Relaxed structures from a DFT study of an O vacancy near the interface of SiO2 on the polar faces of 4H-SiC

They can include metastable forms and reference structures, such as a clean host or a free molecule. Learned potentials proposed many of the starting structures, and made any amorphous part.

A periodic cell (C91H8O62Si120), relaxed in HSE06:
281
Lattice="11.0972 0 0 -0.4268 11.089 0 -0.8096 0.6209 25.9901" pbc="T T T"
C 4.047 4.631 0.507
C 3.159 7.625 0.634
C 7.957 1.047 0.748
C 4.929 1.632 0.665
C 0.961 5.299 0.734
C 6.146 6.861 0.709
C 8.266 9.031 0.713
C 10.843 0.117 0.779
C 1.88 2.382 0.777
C 10.007 3.052 0.805
C 7.026 3.891 0.788
C 9.179 6.07 0.815
C 0.177 8.292 0.816
C 5.298 9.818 0.795
C 2.311 10.563 0.774
Si 3.621 2.897 1.246
Si 2.744 5.852 1.179
Si 5.726 5.128 1.298
Si 4.868 8.086 1.34
Si 7.028 10.328 1.285
Si 1.453 0.664 1.395
Si 6.591 2.177 1.365
Si 0.601 3.58 1.4
Si 8.731 4.322 1.401
Si -0.231 6.586 1.447
Si 7.846 7.322 1.356
Si 1.89 8.821 1.355
Si 9.975 9.502 1.388
Si 4.028 11.044 1.377
Si 9.627 1.367 1.514
C 2.749 5.847 3.132
C 6.593 2.156 3.249
C 3.619 2.902 3.172
C 5.724 5.115 3.2
C 7.873 7.323 3.239
C 4.876 8.076 3.224
C 1.905 8.81 3.242
C 7.033 10.317 3.202
C 1.467 0.672 3.273
C 9.601 1.392 3.347
C 0.618 3.612 3.276
C 8.734 4.362 3.272
C -0.222 6.576 3.299
C 9.998 9.526 3.268
C 4.034 11.04 3.254
Si 2.342 4.13 3.829
Si 4.447 6.346 3.829
Si 6.59 8.576 3.841
Si 6.171 0.434 3.871
Si 3.185 1.183 3.867
Si 0.211 1.899 3.932
Si 8.298 2.638 3.9
Si 5.309 3.392 3.851
Si 10.445 4.849 3.9
Si 7.436 5.599 3.859
Si 1.498 7.077 3.858
Si 9.581 7.809 3.894
Si 3.607 9.311 3.874
Si 0.618 10.03 3.889
Si 8.725 10.755 3.909
C 2.349 4.133 5.74
C 4.458 6.352 5.733
C 6.593 8.574 5.74
C 6.174 0.425 5.762
C 3.189 1.181 5.768
C 0.206 1.904 5.804
C 8.301 2.639 5.778
C 5.317 3.389 5.75
C 10.448 4.857 5.777
C 7.445 5.604 5.75
C 1.499 7.082 5.753
C 9.589 7.815 5.775
C 3.612 9.312 5.767
C 0.626 10.037 5.782
C 8.728 10.761 5.787
Si 1.488 0.676 6.412
Si 9.584 1.403 6.392
Si 6.59 2.146 6.384
Si 3.619 2.901 6.394
Si 0.646 3.637 6.386
Si 8.732 4.37 6.377
Si 5.734 5.12 6.364
Si 2.769 5.853 6.387
Si -0.21 6.587 6.374
Si 7.869 7.336 6.366
Si 4.89 8.076 6.376
Si 1.913 8.807 6.397
Si 10.015 9.539 6.405
Si 7.019 10.285 6.403
Si 4.042 11.035 6.398
C 5.735 5.125 8.246
C -0.201 6.595 8.248
C 7.871 7.346 8.24
C 1.492 0.681 8.302
C 9.586 1.402 8.263
C 6.59 2.139 8.266
C 3.624 2.897 8.292
C 0.656 3.64 8.262
C 8.741 4.37 8.252
C 2.77 5.854 8.284
C 4.896 8.079 8.271
C 1.919 8.812 8.287
C 10.021 9.548 8.288
C 7.022 10.292 8.294
C 4.046 11.034 8.295
Si 7.002 3.872 8.838
Si 9.174 6.129 8.825
Si 7.884 0.931 8.922
Si 4.893 1.664 8.95
Si 1.922 2.414 8.931
Si 10.05 3.118 8.851
Si 4.044 4.621 8.922
Si 1.064 5.359 8.912
Si 6.174 6.845 8.892
Si 3.2 7.579 8.921
Si 0.21 8.314 8.905
Si 8.306 9.06 8.909
Si 5.318 9.799 8.933
Si 2.347 10.537 8.93
Si -0.652 11.279 8.914
C 10.066 3.107 10.709
C 6.997 3.867 10.685
C 9.178 6.138 10.67
C 7.891 0.939 10.83
C 1.924 2.425 10.836
C 4.052 4.624 10.828
C 1.066 5.356 10.818
C 6.179 6.848 10.786
C 3.208 7.583 10.824
C 0.211 8.311 10.793
C 8.309 9.063 10.802
C 5.323 9.802 10.841
C 2.352 10.543 10.823
C -0.65 11.29 10.804
C 4.895 1.667 10.88
Si 8.747 4.372 11.089
Si 1.491 0.693 11.418
Si 5.786 5.111 11.391
Si -0.241 6.576 11.394
Si 7.897 7.315 11.386
Si 1.915 8.816 11.425
Si 10.03 9.558 11.397
Si 9.601 1.439 11.456
Si 6.621 2.185 11.452
Si 3.616 2.918 11.511
Si 0.616 3.636 11.456
Si 2.778 5.859 11.453
Si 4.915 8.076 11.47
Si 7.035 10.299 11.452
Si 4.049 11.02 11.515
C 8.758 4.36 12.812
C 1.499 0.697 13.275
C 5.834 5.104 13.27
C -0.263 6.546 13.292
C 7.919 7.285 13.277
C 1.901 8.816 13.298
C 10.039 9.571 13.263
C 7.04 10.3 13.343
C 9.598 1.464 13.431
C 6.642 2.21 13.372
C 0.577 3.639 13.402
C 2.798 5.876 13.354
C 4.936 8.072 13.409
C 3.6 2.943 13.478
C 4.062 11.011 13.469
Si 10.214 4.81 13.84
Si 7.657 5.455 13.789
Si 9.617 7.826 13.836
Si 8.376 2.901 13.863
Si 4.567 6.315 13.921
Si 1.44 7.09 13.894
Si 0.638 10.063 13.887
Si 8.753 10.781 13.936
Si 6.231 0.479 14.02
Si 3.177 1.171 13.994
Si 0.238 1.889 13.993
Si 5.372 3.44 13.967
Si 2.254 4.216 14.037
Si 6.682 8.541 13.959
Si 3.578 9.232 14.048
C 8.741 4.424 15.128
H 1.279 7.16 15.341
O 9.561 7.937 15.465
O 0.68 10.232 15.529
O 6.329 0.641 15.64
O 2.941 1.062 15.622
O 5.557 3.661 15.598
O 1.964 4.514 15.643
O 4.783 6.173 15.551
O 7.01 8.559 15.588
O 8.766 10.498 15.563
O 0.411 1.672 15.655
O 3.339 8.942 15.657
Si 8.509 8.988 16.123
Si 1.51 0.564 16.229
H 8.728 4.465 16.213
Si 5.165 4.929 16.525
H 10.144 1.713 16.95
Si 2.378 5.141 17.085
O 2.449 6.755 17.101
Si 3.083 8.252 17.116
Si 6.42 0.855 17.249
O 3.849 4.55 17.376
O 5.027 1.565 17.745
O 6.201 5.311 17.694
O 8.767 8.885 17.687
O 9.693 1.427 17.751
O 4.538 8.207 17.8
O 6.098 10.415 17.843
O 1.177 11.495 17.83
O 2.072 9.104 18.046
Si 8.283 1.996 18.275
O 1.48 4.583 18.307
O 8.413 3.638 18.421
O 8.861 6.358 18.6
Si 5.597 9.09 18.629
Si 8.384 7.887 18.896
Si 1.455 10.31 18.93
O 6.782 8.07 19.043
Si 4.546 2.242 19.139
O 2.968 2.572 19.189
Si 5.802 5.087 19.29
Si 8.575 4.951 19.381
O 5.382 3.549 19.501
Si 1.863 3.662 19.601
O 0.049 9.986 19.642
O 8.057 1.348 19.751
H 4.775 6.013 19.757
O 4.878 9.587 19.974
O 0.525 2.912 20.112
O 7.171 5.236 20.14
O 2.492 10.641 20.149
O 9.117 8.417 20.221
O 4.915 1.174 20.28
O 9.723 4.684 20.475
Si 4.038 10.768 20.658
O 2.403 4.586 20.847
Si 10.071 9.591 20.78
Si 8.62 1.06 21.229
Si -0.55 3.489 21.189
O 9.148 10.838 21.241
O 9.542 2.329 21.659
O 1.043 6.641 21.75
Si 1.61 5.17 22.142
O -0.238 8.972 22.054
O 7.324 0.886 22.203
O 4.482 10.673 22.213
O 0.341 4.158 22.391
Si 0.204 7.596 22.751
Si 5.597 11.499 23.064
O 9.978 6.764 23.218
O 2.481 5.39 23.495
O 5.211 1.544 23.848
O 1.167 7.89 24.026
O 8.813 4.462 24.133
O 9.742 2.038 24.331
O 4.157 3.694 24.258
O 5.025 6.008 24.303
O 3.933 8.216 24.286
O 6.673 8.234 24.306
O 2.35 10.119 24.346
O 6.141 10.626 24.298
O 2.62 1.591 24.391
O 8.695 10.385 24.358
O -0.014 11.262 24.353
Si 9.586 5.87 24.495
Si 3.651 5.155 24.602
Si 4.081 2.196 24.77
Si 5.301 7.518 24.831
Si 2.431 8.567 24.773
Si 7.303 9.668 24.848
Si 1.485 11.332 24.922
Si 9.617 11.637 24.906
Si 8.785 3.121 25.072
O -0.104 5.66 25.314
O 7.438 2.14 25.362
O 8.56 6.77 25.375
H 0.989 3.012 25.673
H 6.245 4.496 25.684
H -0.652 8.869 25.712
H 4.46 10.452 25.693

A periodic cell (C182H16O125Si240, charge +2), relaxed in HSE06:
563
Lattice="10.6704 11.089 0 -11.524 11.089 0 -0.8096 0.6209 25.9901" pbc="T T T"
C 4.056 4.631 0.517
C 3.62 15.718 0.507
C 3.164 7.623 0.638
C 2.734 18.711 0.638
C 0.966 5.299 0.734
C -4.951 6.859 0.709
C 6.152 6.86 0.719
C -2.832 9.03 0.713
C 8.27 9.029 0.718
C 7.533 12.134 0.746
C -6.592 12.721 0.67
C 4.503 12.719 0.659
C 0.536 16.386 0.74
C 1.885 2.38 0.779
C -1.088 3.051 0.805
C -1.917 6.067 0.815
C 0.177 8.29 0.816
C -5.797 9.816 0.799
C 5.302 9.815 0.796
C -8.783 10.56 0.779
C 2.312 10.561 0.772
C -0.68 11.204 0.78
C 10.421 11.202 0.785
C -3.566 12.132 0.754
C 1.453 13.469 0.778
C -1.515 14.138 0.81
C -4.495 14.977 0.8
C 6.599 14.978 0.787
C -2.342 17.155 0.824
C -0.248 19.377 0.824
Si 2.749 5.851 1.179
Si -7.899 13.985 1.247
Si 3.195 13.984 1.24
Si 2.318 16.938 1.179
Si -6.228 8.083 1.339
Si 4.872 8.084 1.342
Si -4.068 10.325 1.286
Si 7.031 10.325 1.282
Si -5.792 16.217 1.306
Si 5.3 16.215 1.294
Si 0.603 3.579 1.396
Si -2.366 4.319 1.397
Si -0.231 6.584 1.443
Si -3.251 7.319 1.352
Si 1.891 8.819 1.35
Si -1.123 9.5 1.384
Si -7.066 11.042 1.377
Si 4.029 11.042 1.369
Si 1.026 11.75 1.391
Si -10.068 11.75 1.395
Si -4.931 13.263 1.37
Si 6.165 13.264 1.358
Si 0.174 14.666 1.402
Si -2.79 15.407 1.407
Si -3.674 18.409 1.361
Si 1.465 19.906 1.357
Si -1.546 20.588 1.39
Si -1.896 12.453 1.516
Si 9.202 12.454 1.51
Si -0.656 17.672 1.452
C 2.751 5.842 3.135
C 2.32 16.931 3.138
C -3.226 7.319 3.238
C -6.223 8.072 3.226
C 4.877 8.071 3.23
C 1.903 8.805 3.239
C -4.066 10.314 3.208
C 7.033 10.311 3.203
C 4.033 11.036 3.249
C 6.165 13.241 3.245
C -7.903 13.987 3.178
C 3.19 13.988 3.171
C -5.797 16.2 3.212
C 5.296 16.2 3.199
C -3.649 18.407 3.249
C 1.477 19.893 3.248
C 0.618 3.609 3.275
C -2.365 4.358 3.27
C -0.223 6.572 3.297
C -1.102 9.523 3.269
C -7.063 11.036 3.259
C -10.056 11.757 3.276
C 1.038 11.758 3.273
C 9.174 12.477 3.345
C -4.93 13.242 3.258
C 0.189 14.698 3.282
C -2.79 15.446 3.284
C -0.65 17.66 3.309
C -1.525 20.609 3.274
C -1.925 12.479 3.353
Si 2.34 4.126 3.825
Si 4.448 6.34 3.83
Si -4.508 8.572 3.838
Si 6.592 8.571 3.841
Si 4.88 14.477 3.843
Si 1.911 15.215 3.829
Si 4.019 17.43 3.825
Si 0.21 1.896 3.927
Si -0.655 4.844 3.893
Si -3.664 5.595 3.853
Si 1.496 7.072 3.85
Si -1.52 7.804 3.887
Si -7.492 9.307 3.872
Si 3.604 9.307 3.865
Si 0.616 10.025 3.88
Si -2.374 10.752 3.909
Si 8.725 10.751 3.904
Si -5.354 11.52 3.874
Si 5.742 11.519 3.862
Si -8.34 12.268 3.864
Si 2.756 12.268 3.857
Si -0.219 12.985 3.931
Si -3.227 13.723 3.905
Si 7.869 13.723 3.892
Si -6.215 14.477 3.854
Si -1.081 15.933 3.906
Si -4.088 16.684 3.866
Si 1.068 18.161 3.862
Si -1.944 18.893 3.898
Si 0.191 21.115 3.887
C 2.345 4.126 5.739
C -3.656 5.598 5.747
C 4.458 6.341 5.741
C 1.494 7.074 5.747
C -4.508 8.569 5.74
C 6.595 8.564 5.748
C 4.886 14.472 5.745
C 1.913 15.216 5.747
C 4.026 17.435 5.733
C 0.203 1.898 5.803
C -0.654 4.85 5.773
C -1.514 7.809 5.771
C -7.489 9.307 5.77
C 3.608 9.306 5.761
C 0.621 10.03 5.776
C -2.373 10.761 5.795
C 8.726 10.756 5.786
C -5.353 11.513 5.773
C 5.744 11.507 5.755
C -8.339 12.263 5.769
C 2.758 12.264 5.761
C -0.226 12.989 5.81
C -3.226 13.725 5.794
C 7.871 13.722 5.774
C -6.21 14.472 5.76
C -1.082 15.94 5.792
C -4.08 16.685 5.767
C 1.064 18.164 5.765
C -1.938 18.898 5.786
C 0.197 21.121 5.784
Si 0.641 3.63 6.378
Si -2.37 4.363 6.368
Si 2.762 5.845 6.376
Si -0.216 6.579 6.363
Si -3.233 7.329 6.358
Si -6.211 8.069 6.37
Si 4.885 8.07 6.364
Si -9.187 8.802 6.394
Si 1.908 8.798 6.381
Si -1.086 9.531 6.394
Si -4.082 10.279 6.399
Si 7.016 10.282 6.39
Si -7.059 11.029 6.395
Si 4.038 11.028 6.382
Si -10.04 11.759 6.406
Si 1.059 11.756 6.396
Si -1.942 12.49 6.399
Si 9.154 12.487 6.383
Si -4.937 13.234 6.394
Si 6.16 13.229 6.371
Si -7.912 13.981 6.386
Si 3.189 13.983 6.381
Si 0.211 14.717 6.393
Si -2.794 15.452 6.386
Si -5.791 16.197 6.371
Si 5.303 16.202 6.356
Si 2.338 16.935 6.383
Si -0.645 17.669 6.384
Si -3.653 18.416 6.372
Si -1.509 20.625 6.398
C -2.363 4.361 8.248
C -5.368 5.117 8.242
C -0.21 6.584 8.241
C -3.233 7.337 8.236
C 0.649 3.63 8.259
C 2.76 5.845 8.276
C -6.207 8.07 8.27
C 4.888 8.071 8.262
C -9.185 8.804 8.291
C 1.91 8.799 8.274
C -1.083 9.536 8.28
C -4.081 10.284 8.294
C 7.018 10.287 8.284
C -7.057 11.027 8.298
C 4.039 11.026 8.282
C -10.037 11.763 8.302
C 1.06 11.759 8.286
C -1.941 12.494 8.287
C 9.156 12.483 8.258
C -4.936 13.231 8.295
C 6.158 13.22 8.257
C -7.908 13.974 8.29
C 3.193 13.978 8.281
C 0.212 14.718 8.288
C -2.787 15.451 8.28
C -5.787 16.197 8.274
C 2.338 16.936 8.285
C -0.643 17.672 8.277
C -3.648 18.42 8.267
C -1.503 20.631 8.287
Si -1.054 3.11 8.843
Si -1.932 6.118 8.817
Si 6.569 14.952 8.829
Si 1.051 5.348 8.901
Si -4.929 6.835 8.884
Si -7.901 7.571 8.916
Si 3.188 7.57 8.903
Si 0.202 8.3 8.89
Si -2.797 9.047 8.899
Si -5.785 9.788 8.926
Si 5.312 9.793 8.91
Si -8.756 10.53 8.925
Si 2.339 10.523 8.904
Si -11.754 11.275 8.907
Si -0.652 11.262 8.894
Si -3.647 12.004 8.918
Si 7.453 12.017 8.907
Si -6.641 12.744 8.945
Si 4.463 12.745 8.931
Si -9.612 13.494 8.925
Si 1.496 13.486 8.91
Si -1.493 14.212 8.887
Si -4.504 14.956 8.874
Si -7.5 15.697 8.9
Si 3.615 15.7 8.911
Si 0.638 16.441 8.911
Si -2.357 17.188 8.862
Si -5.363 17.932 8.871
Si -0.221 19.398 8.903
Si -3.218 20.153 8.885
C -1.039 3.096 10.705
C -1.932 6.124 10.666
C 6.562 14.942 10.68
C 1.05 5.343 10.811
C -4.927 6.836 10.782
C -7.895 7.575 10.824
C 3.194 7.571 10.812
C 0.201 8.292 10.78
C -2.797 9.048 10.796
C -5.783 9.791 10.837
C 5.315 9.795 10.818
C -8.752 10.535 10.823
C 2.338 10.523 10.794
C -11.753 11.283 10.803
C -0.649 11.265 10.781
C -3.64 12.01 10.83
C 7.46 12.023 10.819
C -9.609 13.504 10.836
C 1.502 13.489 10.811
C -1.484 14.204 10.8
C -4.497 14.958 10.775
C -7.507 15.696 10.81
C 3.62 15.701 10.82
C 0.64 16.436 10.822
C -2.36 17.184 10.761
C -5.361 17.936 10.772
C -0.223 19.392 10.8
C -3.215 20.166 10.782
C -6.639 12.748 10.886
C 4.464 12.743 10.862
Si -2.36 4.358 11.085
Si -2.769 15.439 11.277
Si -5.8 16.198 11.313
Si -3.644 18.446 11.311
Si -5.315 5.098 11.382
Si 2.746 5.855 11.44
Si -0.259 6.561 11.386
Si -3.211 7.299 11.381
Si 4.888 8.083 11.447
Si -9.181 8.809 11.422
Si 1.897 8.804 11.407
Si -1.075 9.532 11.379
Si -4.074 10.274 11.444
Si 7.019 10.306 11.428
Si -10.04 11.773 11.415
Si 1.062 11.759 11.392
Si -1.918 12.474 11.422
Si -4.918 13.239 11.444
Si 6.187 13.264 11.444
Si 0.229 14.703 11.423
Si 2.36 16.941 11.448
Si -0.649 17.665 11.393
Si -1.495 20.649 11.392
Si -1.503 1.434 11.452
Si 0.603 3.624 11.451
Si -6.186 8.063 11.466
Si -7.057 11.002 11.511
Si 4.025 11.009 11.473
Si -7.926 13.992 11.51
Si 3.192 13.993 11.49
C -2.351 4.338 12.808
C -1.065 9.54 13.246
C 1.062 11.764 13.248
C -2.858 15.518 13.191
C -5.812 16.208 13.214
C -3.643 18.468 13.235
C -5.268 5.087 13.26
C 2.753 5.872 13.346
C -0.287 6.527 13.285
C -3.192 7.268 13.275
C -9.199 8.813 13.296
C 1.876 8.802 13.281
C -4.069 10.28 13.337
C 7.018 10.314 13.316
C -10.031 11.776 13.272
C 0.209 14.687 13.344
C -0.677 17.643 13.312
C -1.497 20.652 13.263
C -1.506 1.454 13.43
C 0.564 3.624 13.398
C -6.167 8.061 13.408
C 4.902 8.081 13.388
C 4.02 10.993 13.398
C -1.901 12.483 13.367
C -4.906 13.265 13.376
C 6.204 13.277 13.375
Si -4.138 16.773 13.426
C 2.377 16.957 13.353
C -7.046 10.993 13.467
C -7.929 14.027 13.489
C 3.177 14.012 13.458
Si -0.901 4.792 13.839
Si -3.45 5.436 13.786
Si -1.499 7.801 13.837
Si -3.167 13.73 13.835
Si -1.074 15.904 13.817
Si -1.912 18.928 13.839
Si -2.733 2.886 13.873
Si -6.519 6.304 13.921
Si 4.475 6.351 13.912
Si 1.4 7.086 13.89
Si 6.617 8.605 13.949
Si 0.622 10.046 13.874
Si -10.463 10.059 13.889
Si -2.348 10.72 13.914
Si 8.732 10.786 13.931
Si 1.049 18.189 13.909
Si 0.231 1.877 13.998
Si 2.224 4.211 14.044
Si -4.423 8.518 13.964
Si 3.539 9.24 14.029
Si -5.318 11.518 14.034
Si 5.74 11.545 13.962
Si -8.355 12.244 13.995
Si 2.74 12.243 13.963
Si -0.174 12.945 13.972
Si -6.169 14.518 13.968
Si 4.943 14.513 13.957
Si 1.875 15.288 14.03
Si -7.523 9.217 14.055
C -2.472 15.173 14.809
C -2.37 4.409 15.128
H 1.253 7.164 15.337
H 0.855 18.245 15.351
O -6.297 6.161 15.545
O 4.774 6.181 15.519
O -1.547 7.929 15.464
O -10.427 10.217 15.528
O 0.662 10.226 15.513
O -2.333 10.489 15.54
H -3.055 15.738 15.54
O -2.032 18.993 15.457
O 1.924 4.519 15.641
O -4.093 8.559 15.589
O 6.971 8.561 15.563
O 3.322 8.942 15.638
O 8.734 10.492 15.554
O 5.639 11.517 15.573
O -5.194 11.739 15.64
O -8.573 12.125 15.619
O 2.505 12.131 15.588
O -0.015 12.758 15.625
O 5.108 14.723 15.582
O -5.872 14.812 15.564
O 1.532 15.588 15.627
O 0.43 1.659 15.654
O -7.77 8.924 15.658
Si -2.593 8.984 16.128
Si -3.06 20.08 16.122
H -2.386 4.45 16.213
Si -10.003 11.633 16.235
Si 1.081 11.642 16.218
Si -6.364 16.042 16.515
Si 4.761 16.001 16.515
H -1.366 12.849 16.959
H -0.7 1.787 17.106
Si 2.363 5.143 17.081
O 2.449 6.755 17.076
Si -8.016 8.236 17.128
Si 3.069 8.258 17.108
Si 5.804 11.817 17.142
Si 1.966 16.21 17.083
O 2.025 17.825 17.087
Si -5.12 11.952 17.262
O 7.031 12.846 17.303
O -7.686 15.614 17.315
O 3.439 15.628 17.36
O -4.845 5.29 17.657
O -2.329 8.92 17.69
O -1.853 12.503 17.713
O 4.468 12.516 17.737
O -6.515 12.679 17.723
O -5.335 16.433 17.677
O -2.79 19.986 17.677
O -6.559 8.199 17.8
O 4.527 8.195 17.782
O -5.027 10.422 17.841
O 6.09 10.381 17.845
O -9.888 11.476 17.828
O 1.177 11.502 17.815
O -1.086 1.542 17.955
O 2.066 9.115 18.037
O -9.031 9.081 18.057
O 1.491 4.609 18.323
Si -3.241 13.098 18.27
O 1.068 15.642 18.296
Si 8.168 13.238 18.384
O -3.094 14.748 18.351
O -2.41 3.77 18.499
Si -5.512 9.092 18.636
Si 5.579 9.06 18.638
O -2.659 17.468 18.56
O -2.162 6.453 18.713
Si -2.707 7.965 18.937
Si -9.638 10.296 18.942
Si 1.461 10.326 18.933
Si -3.148 18.985 18.897
O -4.316 8.085 19.036
O -4.754 19.134 19.037
Si -6.991 13.345 19.13
Si 4.134 13.286 19.129
O -8.565 13.69 19.207
O 2.574 13.674 19.234
Si -5.236 5.029 19.251
Si -2.922 16.05 19.334
Si -5.705 16.185 19.287
O 5.058 14.558 19.381
Si -2.423 5.05 19.494
O -6.137 14.649 19.468
Si 1.867 3.703 19.634
Si 1.454 14.756 19.619
O -0.379 21.07 19.64
O 0.059 10.015 19.654
H 4.37 16.998 19.722
O -3.446 12.474 19.755
O 7.719 12.541 19.771
H -6.728 17.11 19.763
O -6.229 9.586 19.979
O 4.863 9.557 19.978
O -3.898 5.223 20.136
O 2.509 10.66 20.138
O 0.118 14.001 20.132
O -4.321 16.315 20.108
O 0.517 2.992 20.16
O -8.605 10.641 20.156
O -2.423 19.532 20.214
O -2.034 8.554 20.262
O 4.533 12.246 20.284
O -6.606 12.265 20.252
O -1.755 15.8 20.406
O -1.348 4.793 20.662
Si -7.058 10.777 20.66
Si 4.054 10.76 20.666
Si -1.011 9.666 20.815
O 1.98 15.711 20.843
Si -1.458 20.698 20.785
O 2.429 4.63 20.865
O 9.162 10.869 21.242
Si -2.894 12.21 21.247
Si -0.966 14.618 21.183
Si -0.52 3.547 21.288
O -1.885 10.942 21.284
Si 8.23 12.197 21.26
O -1.519 2.366 21.721
O -2.014 13.507 21.668
O 0.621 17.766 21.75
O 1.049 6.666 21.762
O -0.23 8.999 22.067
Si 1.19 16.297 22.14
O -0.684 20.073 22.061
Si 1.648 5.213 22.172
O -6.607 10.699 22.211
O 4.507 10.666 22.216
O -4.196 12.006 22.204
O 6.912 11.999 22.198
O -0.085 15.293 22.384
O 0.413 4.175 22.475
Si 0.203 7.617 22.762
Si -0.231 18.701 22.76
Si -5.491 11.518 23.069
Si 5.615 11.511 23.065
O -1.12 6.782 23.223
O -1.547 17.855 23.222
O 2.53 5.464 23.506
O 2.061 16.508 23.493
O 4.789 12.641 23.84
O -6.304 12.648 23.857
O 1.159 7.905 24.042
O 0.726 18.993 24.038
O -2.27 4.46 24.13
O -2.708 15.55 24.139
O 3.712 14.783 24.248
O -1.344 2.035 24.343
O -6.063 6.001 24.308
O -7.169 8.203 24.285
O -4.426 8.236 24.307
O 3.937 8.195 24.292
O -4.949 10.633 24.293
O 6.159 10.641 24.3
O -1.78 13.123 24.33
O -7.388 14.786 24.256
O -6.459 17.086 24.328
O -4.846 19.33 24.311
O -8.734 10.118 24.352
O 2.368 10.117 24.351
O -2.399 10.38 24.359
O -11.104 11.255 24.358
O -0.01 11.254 24.354
O -8.899 12.676 24.396
O 2.194 12.675 24.386
O -2.818 21.47 24.363
Si -1.507 5.874 24.493
Si -1.937 16.958 24.5
Si 3.225 16.249 24.599
Si -7.848 16.256 24.616
Si -5.795 7.514 24.83
Si 5.314 7.516 24.84
Si -8.666 8.565 24.775
Si 2.438 8.564 24.777
Si -3.793 9.669 24.846
Si -7.443 13.29 24.774
Si 3.653 13.286 24.761
Si 7.312 9.672 24.851
Si -9.605 11.327 24.925
Si 1.49 11.326 24.919
Si -1.477 11.633 24.904
Si 9.626 11.633 24.911
Si -2.306 3.122 25.071
Si -2.735 14.208 25.074
O -0.1 5.66 25.315
O -0.53 16.746 25.321
O -2.539 6.766 25.375
O -4.081 13.226 25.37
O 7.016 13.23 25.362
O -2.963 17.857 25.384
H 0.995 3.009 25.675
H -0.653 8.867 25.712
H 4.464 10.445 25.693
H -6.635 10.451 25.696
H 0.558 14.1 25.674
H -5.273 15.584 25.696
H 5.818 15.585 25.682
H -1.077 19.95 25.72
